Relaxed structures from a DFT study of N at the Σ3 (111)[1-10] symmetric tilt grain boundary in bcc Mo

They can include metastable forms and reference structures, such as a clean host or a free molecule. Learned potentials proposed many of the starting structures, and made any amorphous part.

A bicrystal and its third vector (Mo120N), relaxed in r2SCAN:
121
Lattice="8.9117 0 0.0001 4.4559 7.7178 0.0004 0.0004 0.0012 27.8871" pbc="T T T"
Mo 3.344 1.93 0.006
Mo 7.799 1.932 0.006
Mo 5.574 5.787 0.006
Mo 10.026 5.788 0.006
Mo 1.115 0.645 1.228
Mo 5.571 0.644 1.227
Mo 3.343 4.503 1.227
Mo 7.8 4.504 1.228
Mo 5.57 3.217 1.93
Mo 10.026 3.216 1.928
Mo 7.798 7.075 1.927
Mo 12.255 7.076 1.925
Mo 3.343 1.93 2.869
Mo 7.798 1.931 2.869
Mo 5.571 5.789 2.869
Mo 10.028 5.79 2.872
Mo 1.114 0.644 3.793
Mo 5.57 0.644 3.796
Mo 3.343 4.502 3.796
Mo 7.799 4.503 3.797
Mo 5.57 3.217 4.688
Mo 10.027 3.215 4.689
Mo 7.797 7.077 4.689
Mo 12.256 7.076 4.689
Mo 3.342 1.93 5.588
Mo 7.799 1.931 5.587
Mo 5.571 5.789 5.587
Mo 10.025 5.788 5.586
Mo 1.117 0.645 6.519
Mo 5.572 0.642 6.514
Mo 3.341 4.506 6.514
Mo 7.798 4.503 6.514
Mo 5.569 3.216 7.421
Mo 10.026 3.219 7.422
Mo 7.8 7.074 7.422
Mo 12.251 7.074 7.414
Mo 3.345 1.932 8.347
Mo 7.799 1.933 8.344
Mo 5.572 5.789 8.344
Mo 10.022 5.787 8.349
Mo 1.117 0.646 9.242
Mo 5.573 0.645 9.248
Mo 3.344 4.504 9.248
Mo 7.794 4.501 9.25
Mo 5.575 3.219 10.139
Mo 10.033 3.2 10.142
Mo 7.787 7.09 10.142
Mo 12.264 7.081 10.125
Mo 3.353 1.937 11.069
Mo 7.799 1.928 11.069
Mo 5.569 5.791 11.069
Mo 10.009 5.779 11.052
Mo 5.572 0.655 12.007
Mo 3.353 4.499 12.007
Mo 7.804 4.506 12.001
Mo 1.114 0.643 12.083
Mo 5.601 3.234 12.725
Mo 10.059 3.252 12.717
Mo 12.155 7.018 12.677
Mo 7.845 7.086 12.718
N 0.255 0.148 13.949
Mo 3.376 1.949 13.949
Mo 7.902 1.917 13.949
Mo 10.016 5.783 13.949
Mo 5.61 5.886 13.95
Mo 5.6 3.234 15.174
Mo 10.058 3.252 15.181
Mo 12.155 7.018 15.222
Mo 7.845 7.085 15.182
Mo 1.113 0.643 15.816
Mo 5.572 0.654 15.891
Mo 3.352 4.499 15.892
Mo 7.803 4.506 15.898
Mo 3.353 1.936 16.83
Mo 7.799 1.927 16.83
Mo 5.568 5.791 16.83
Mo 10.009 5.779 16.846
Mo 5.575 3.219 17.759
Mo 10.033 3.199 17.757
Mo 7.787 7.09 17.757
Mo 12.264 7.081 17.774
Mo 7.794 4.5 18.649
Mo 1.117 0.645 18.657
Mo 5.572 0.644 18.65
Mo 3.344 4.504 18.651
Mo 3.345 1.931 19.552
Mo 7.798 1.932 19.555
Mo 5.572 5.788 19.554
Mo 10.021 5.786 19.55
Mo 5.568 3.215 20.478
Mo 10.026 3.218 20.477
Mo 7.8 7.074 20.477
Mo 12.251 7.073 20.485
Mo 1.116 0.645 21.38
Mo 5.572 0.641 21.385
Mo 3.341 4.505 21.385
Mo 7.798 4.502 21.384
Mo 3.341 1.929 22.311
Mo 7.798 1.93 22.312
Mo 5.57 5.789 22.312
Mo 10.024 5.788 22.313
Mo 5.57 3.216 23.21
Mo 10.027 3.214 23.21
Mo 7.797 7.076 23.21
Mo 12.255 7.076 23.21
Mo 1.114 0.644 24.106
Mo 5.57 0.644 24.103
Mo 3.342 4.502 24.103
Mo 7.798 4.503 24.102
Mo 3.342 1.93 25.03
Mo 7.798 1.93 25.03
Mo 5.571 5.788 25.029
Mo 10.027 5.789 25.027
Mo 5.57 3.216 25.968
Mo 10.025 3.216 25.971
Mo 7.798 7.075 25.971
Mo 12.255 7.076 25.973
Mo 1.115 0.644 26.671
Mo 5.57 0.644 26.672
Mo 3.343 4.503 26.672
Mo 7.8 4.504 26.671

A bicrystal and its third vector (Mo60N), relaxed in r2SCAN:
61
Lattice="4.4559 0 0.001 0 7.7178 -0.0039 0.0065 -0.0142 27.9225" pbc="T T T"
Mo 3.341 1.929 0.006
Mo 1.113 5.786 0.005
Mo 1.118 0.626 1.228
Mo 3.347 4.485 1.228
Mo 1.116 3.199 1.93
Mo 3.345 7.058 1.927
Mo 3.346 1.912 2.872
Mo 1.119 5.771 2.874
Mo 1.117 0.627 3.793
Mo 3.345 4.484 3.796
Mo 1.117 3.195 4.69
Mo 3.345 7.059 4.69
Mo 3.345 1.911 5.59
Mo 1.115 5.769 5.586
Mo 1.121 0.624 6.521
Mo 3.344 4.486 6.515
Mo 1.116 3.2 7.422
Mo 3.343 7.053 7.416
Mo 3.349 1.915 8.344
Mo 1.115 5.768 8.345
Mo 1.121 0.629 9.243
Mo 3.344 4.483 9.252
Mo 1.129 3.184 10.147
Mo 3.344 7.076 10.13
Mo 3.357 1.914 11.071
Mo 1.098 5.768 11.056
Mo 3.358 4.485 12.001
Mo 1.117 0.636 12.089
Mo 1.177 3.254 12.736
Mo 3.288 7.008 12.681
N 0.257 0.167 13.967
Mo 3.48 1.925 13.967
Mo 1.139 5.851 13.966
Mo 1.176 3.256 15.196
Mo 3.288 7.01 15.251
Mo 1.117 0.637 15.846
Mo 3.358 4.487 15.933
Mo 3.357 1.916 16.863
Mo 1.097 5.77 16.877
Mo 1.128 3.186 17.786
Mo 3.343 7.079 17.803
Mo 1.121 0.632 18.691
Mo 3.343 4.485 18.682
Mo 3.348 1.918 19.59
Mo 1.114 5.771 19.588
Mo 1.115 3.203 20.51
Mo 3.342 7.056 20.516
Mo 1.12 0.627 21.413
Mo 3.343 4.489 21.42
Mo 3.344 1.914 22.345
Mo 1.115 5.772 22.347
Mo 1.116 3.199 23.243
Mo 3.344 7.062 23.242
Mo 1.116 0.628 24.141
Mo 3.344 4.486 24.139
Mo 3.345 1.915 25.063
Mo 1.118 5.774 25.059
Mo 1.116 3.199 26.002
Mo 3.345 7.058 26.006
Mo 1.117 0.628 26.707
Mo 3.346 4.487 26.707

A bicrystal and its third vector (Mo30N), relaxed in r2SCAN:
31
Lattice="4.4559 0 -0.0002 2.2279 3.8589 0 -0.0013 0.0009 27.9609" pbc="T T T"
Mo 3.335 1.927 0.006
Mo 1.105 0.642 1.227
Mo 5.558 3.213 1.917
Mo 3.333 1.929 2.874
Mo 1.103 0.641 3.786
Mo 5.558 3.214 4.694
Mo 3.33 1.927 5.586
Mo 1.105 0.642 6.52
Mo 5.559 3.214 7.414
Mo 3.333 1.929 8.343
Mo 1.11 0.645 9.236
Mo 5.567 3.219 10.139
Mo 3.329 1.926 11.052
Mo 1.117 0.649 12.09
Mo 5.55 3.209 12.696
N 0.291 0.171 13.987
Mo 3.45 1.997 13.987
Mo 5.55 3.209 15.278
Mo 1.117 0.649 15.884
Mo 3.329 1.926 16.922
Mo 5.567 3.218 17.835
Mo 1.111 0.645 18.737
Mo 3.334 1.928 19.631
Mo 5.56 3.213 20.559
Mo 1.105 0.641 21.454
Mo 3.331 1.926 22.388
Mo 5.559 3.212 23.279
Mo 1.104 0.64 24.188
Mo 3.334 1.927 25.1
Mo 5.559 3.212 26.057
Mo 1.106 0.64 26.747
